Relaxed structures from a DFT study of these cases:
- the sublimation CdI2(s) → CdI2(g); layered structure, 1 formula unit per primitive cell
- the sublimation 2 CdI2(s) → Cd2I4(g); layered structure, 1 formula unit per primitive cell
- gaseous CdI2 in the saturated vapor over solid CdI2; layered structure, 1 formula unit per primitive cell
- gaseous Cd2I4 in the saturated vapor over solid CdI2; layered structure, 1 formula unit per primitive cell
- gaseous Cd2I4, the dimer of CdI2; 1 formula unit per primitive cell

They can include metastable forms, forms that only their symmetry keeps from distorting, and reference structures, such as a clean host or a free molecule. Many lattices were held, and may come from another functional.

The crystal (CdI2), relaxed in rev-vdW-DF2 with the lattice free:
{"group": "P-3m1", "cell": {"a": 4.287, "c": 6.848}, "sites": [["Cd", "1a", 0, 0, 0], ["I", "2d", "1/3", "2/3", 0.2518]]}

A free molecule (1 Cd and 2 I atoms), relaxed in rev-vdW-DF2:
3
pbc="F F F"
I -1.59 -1.385 -1.515
I 1.59 1.385 1.515
Cd 0 0 0

A free molecule (2 Cd and 4 I atoms), relaxed in rev-vdW-DF2:
6
pbc="F F F"
I 2.745 -3.202 1.578
I 1.1 1.459 1.047
Cd -1.144 1.334 -0.658
I -1.1 -1.459 -1.047
I -2.745 3.202 -1.578
Cd 1.144 -1.334 0.658
